Relaxed structures from a DFT study of the 30° Shockley partial in Si (Fd-3m)

They can include metastable forms and reference structures, such as a clean host or a free molecule. Learned potentials proposed many of the starting structures, and made any amorphous part.

A clean dipole's atoms and cell (Si284), relaxed in r2SCAN:
284
Lattice="20.7011 -18.7373 0.8201 19.1482 18.7373 -0.9211 0 0 7.6996" pbc="T T T"
Si 10.403 8.953 -0.424
Si 25.916 9.726 -0.387
Si 25.899 12.07 -0.362
Si 14.865 5.779 -0.276
Si 23.717 6.666 -0.295
Si 17.073 8.928 -0.262
Si 23.696 8.997 -0.306
Si 12.631 9.702 -0.321
Si 19.289 9.732 -0.257
Si 12.643 12.065 -0.305
Si 21.528 12.885 -0.254
Si 19.385 2.71 -0.171
Si 21.578 3.514 -0.19
Si 21.522 5.854 -0.245
Si 17.083 6.578 -0.248
Si 19.31 12.08 -0.23
Si 14.874 12.827 -0.237
Si 21.575 15.228 -0.186
Si 17.137 15.971 -0.135
Si 24.355 -2.635 0.104
Si 28.904 -3.292 0.236
Si 11.075 -2.824 0.234
Si 28.886 -5.699 0.307
Si 8.934 -5.877 0.41
Si 8.885 -3.531 0.416
Si 31.173 -2.693 0.568
Si 35.614 -3.561 0.651
Si 4.653 -2.718 0.676
Si 4.808 -0.371 0.896
Si 31.328 -0.371 0.851
Si 37.946 -0.408 0.856
Si 2.571 0.411 0.934
Si 35.734 0.375 0.878
Si 35.786 2.726 1.096
Si 9.093 0.447 1.237
Si 4.795 3.553 1.227
Si 31.283 3.322 1.277
Si 31.355 5.719 1.315
Si 9.248 2.757 1.421
Si 7.073 6.624 1.423
Si 27.054 6.599 1.532
Si 27.025 8.953 1.525
Si 29.064 2.361 1.563
Si 11.524 3.353 1.639
Si 11.518 5.743 1.582
Si 24.827 5.916 1.624
Si 13.737 6.539 1.641
Si 13.736 8.905 1.62
Si 22.596 9.761 1.632
Si 24.82 12.86 1.595
Si 16.036 2.658 1.737
Si 22.705 2.759 1.739
Si 18.25 3.464 1.748
Si 24.864 3.593 1.681
Si 18.196 5.808 1.689
Si 20.405 6.614 1.681
Si 20.389 8.957 1.668
Si 15.959 9.694 1.663
Si 15.981 12.049 1.687
Si 22.605 12.097 1.663
Si 18.203 12.848 1.704
Si 27.666 0.118 1.805
Si 22.982 0.434 1.848
Si 18.248 15.197 1.773
Si 20.471 16.002 1.76
Si 14.02 -0.509 1.857
Si 20.777 -0.377 1.866
Si 16.232 0.326 1.852
Si 23.278 -15.971 1.974
Si 18.856 -15.209 1.987
Si 18.786 -3.517 2.001
Si 14.384 -2.815 1.977
Si 20.987 -2.71 1.992
Si 18.888 -12.864 2.058
Si 25.535 -12.834 2.104
Si 14.424 -12.179 2.138
Si 21.106 -12.055 2.057
Si 21.125 -9.7 2.08
Si 16.661 -9.025 2.107
Si 23.346 -8.883 2.104
Si 16.647 -6.681 2.094
Si 23.35 -6.516 2.08
Si 18.849 -5.862 2.058
Si 25.582 -5.677 2.125
Si 25.584 -3.279 2.055
Si 27.842 -2.35 2.099
Si 14.442 -9.817 2.163
Si 27.775 -9.731 2.217
Si 12.23 -5.874 2.202
Si 12.197 -3.526 2.171
Si 10.065 -8.988 2.314
Si 29.994 -8.95 2.299
Si 10.038 -6.633 2.33
Si 29.991 -6.557 2.262
Si 32.238 -5.867 2.432
Si 7.874 -2.748 2.413
Si 32.269 -3.514 2.498
Si 5.689 -3.539 2.591
Si 34.512 -2.774 2.581
Si 34.623 -0.428 2.774
Si 32.41 0.37 2.814
Si 39.084 0.39 2.79
Si 1.465 -0.381 2.862
Si 5.816 0.392 2.906
Si 7.969 -0.49 2.965
Si 34.68 3.505 3.048
Si 5.901 2.738 3.141
Si 32.475 2.687 3.156
Si 30.328 6.594 3.264
Si 8.158 3.367 3.415
Si 8.175 5.77 3.378
Si 28.155 5.795 3.441
Si 10.393 8.953 3.431
Si 28.176 3.437 3.494
Si 10.393 6.562 3.474
Si 23.725 9.028 3.545
Si 12.625 9.703 3.531
Si 25.952 9.779 3.468
Si 12.641 12.066 3.547
Si 25.972 12.145 3.492
Si 12.539 2.359 3.61
Si 25.951 2.84 3.607
Si 14.801 3.292 3.639
Si 14.812 5.687 3.579
Si 21.539 5.87 3.604
Si 17.042 6.526 3.606
Si 23.735 6.689 3.556
Si 17.049 8.891 3.591
Si 19.268 9.708 3.596
Si 19.291 12.061 3.624
Si 14.874 12.829 3.612
Si 21.505 12.87 3.601
Si 26.33 0.55 3.724
Si 19.405 2.719 3.676
Si 21.595 3.526 3.659
Si 21.541 15.214 3.675
Si 17.143 15.972 3.711
Si 17.418 -0.421 3.783
Si 24.143 -0.317 3.789
Si 12.706 -0.123 3.792
Si 19.623 0.384 3.774
Si 19.959 -15.988 3.895
Si 22.177 -15.188 3.91
Si 22.144 -3.455 3.929
Si 17.646 -2.753 3.91
Si 15.559 -12.895 4.047
Si 22.211 -12.836 3.977
Si 17.777 -12.107 3.996
Si 24.43 -12.036 4.021
Si 17.787 -9.768 4.022
Si 24.447 -9.676 4.037
Si 19.998 -8.953 4.005
Si 19.982 -6.609 3.986
Si 15.535 -5.894 4.012
Si 22.195 -5.797 3.995
Si 15.458 -3.553 3.95
Si 24.36 -2.638 3.956
Si 13.363 -9.02 4.105
Si 26.668 -8.884 4.108
Si 13.337 -6.677 4.1
Si 26.673 -6.508 4.071
Si 28.903 -3.291 4.085
Si 11.316 -2.408 4.06
Si 11.163 -9.795 4.211
Si 28.887 -5.698 4.154
Si 9.034 -5.763 4.292
Si 9.104 -3.36 4.283
Si 31.172 -2.694 4.418
Si 35.617 -3.559 4.5
Si 4.605 -2.725 4.544
Si 31.324 -0.372 4.704
Si 37.954 -0.406 4.693
Si 35.739 0.375 4.717
Si 4.76 -0.379 4.83
Si 2.543 0.412 4.842
Si 35.786 2.725 4.943
Si 31.282 3.327 5.128
Si 4.805 3.556 5.063
Si 31.353 5.726 5.167
Si 7.06 6.672 5.238
Si 9.149 2.366 5.418
Si 29.065 2.364 5.414
Si 11.466 5.664 5.41
Si 27.052 6.592 5.38
Si 27.024 8.942 5.372
Si 24.871 12.933 5.432
Si 11.423 3.231 5.49
Si 24.862 3.589 5.532
Si 18.209 5.818 5.533
Si 24.825 5.91 5.475
Si 13.699 6.493 5.484
Si 20.418 6.628 5.526
Si 13.715 8.873 5.463
Si 20.407 8.976 5.514
Si 15.941 9.674 5.511
Si 22.617 9.793 5.477
Si 15.968 12.034 5.536
Si 22.643 12.143 5.503
Si 16.052 2.665 5.57
Si 22.701 2.757 5.592
Si 18.262 3.474 5.584
Si 18.189 12.836 5.556
Si 18.233 15.186 5.628
Si 20.45 15.993 5.62
Si 14.081 -0.508 5.701
Si 20.769 -0.378 5.719
Si 27.668 0.119 5.655
Si 16.268 0.335 5.69
Si 22.976 0.432 5.699
Si 23.281 -15.966 5.828
Si 18.855 -15.21 5.837
Si 18.786 -3.518 5.839
Si 20.986 -2.71 5.835
Si 18.889 -12.865 5.909
Si 25.533 -12.829 5.949
Si 21.108 -12.056 5.906
Si 21.126 -9.701 5.93
Si 16.66 -9.024 5.95
Si 16.644 -6.679 5.93
Si 23.351 -6.517 5.932
Si 18.847 -5.862 5.905
Si 25.585 -3.283 5.909
Si 14.383 -2.816 5.911
Si 27.842 -2.352 5.95
Si 14.423 -12.178 5.994
Si 14.441 -9.815 6.021
Si 27.771 -9.699 6.047
Si 23.348 -8.884 5.956
Si 12.235 -5.879 6.023
Si 25.585 -5.683 5.98
Si 12.183 -3.528 5.963
Si 29.993 -6.548 6.113
Si 10.071 -9.013 6.16
Si 29.996 -8.937 6.15
Si 10.05 -6.67 6.178
Si 7.99 -2.49 6.197
Si 32.241 -5.861 6.283
Si 32.272 -3.51 6.347
Si 5.788 -3.429 6.408
Si 34.516 -2.771 6.43
Si 8.477 -0.025 6.381
Si 34.635 -0.426 6.622
Si 39.045 0.394 6.647
Si 1.403 -0.387 6.723
Si 6.032 0.435 6.734
Si 32.418 0.368 6.661
Si 34.681 3.501 6.897
Si 32.476 2.685 7.004
Si 5.897 2.781 7
Si 30.33 6.601 7.119
Si 8.126 3.536 7.18
Si 8.164 5.881 7.18
Si 28.179 3.441 7.345
Si 28.156 5.802 7.293
Si 10.41 6.563 7.314
Si 12.693 2.634 7.433
Si 25.954 2.844 7.457
Si 14.915 3.43 7.48
Si 17.402 -0.429 7.644
Si 24.144 -0.314 7.636
Si 12.902 0.308 7.571
Si 19.609 0.378 7.632
Si 26.331 0.552 7.573
Si 19.959 -15.986 7.746
Si 10.719 -0.543 7.693
Si 22.178 -15.182 7.759
Si 22.211 -12.833 7.829
Si 17.776 -12.103 7.845
Si 19.979 -6.608 7.835
Si 22.193 -5.796 7.844
Si 15.516 -3.598 7.798
Si 22.136 -3.454 7.779
Si 17.675 -2.755 7.76
Si 15.561 -12.901 7.895
Si 24.433 -12.041 7.873
Si 17.784 -9.761 7.871
Si 24.449 -9.681 7.888
Si 19.997 -8.953 7.854
Si 26.677 -6.521 7.927
Si 15.55 -5.923 7.866
Si 13.358 -8.994 7.957
Si 26.675 -8.904 7.968
Si 13.332 -6.642 7.952
Si 11.166 -9.786 8.071
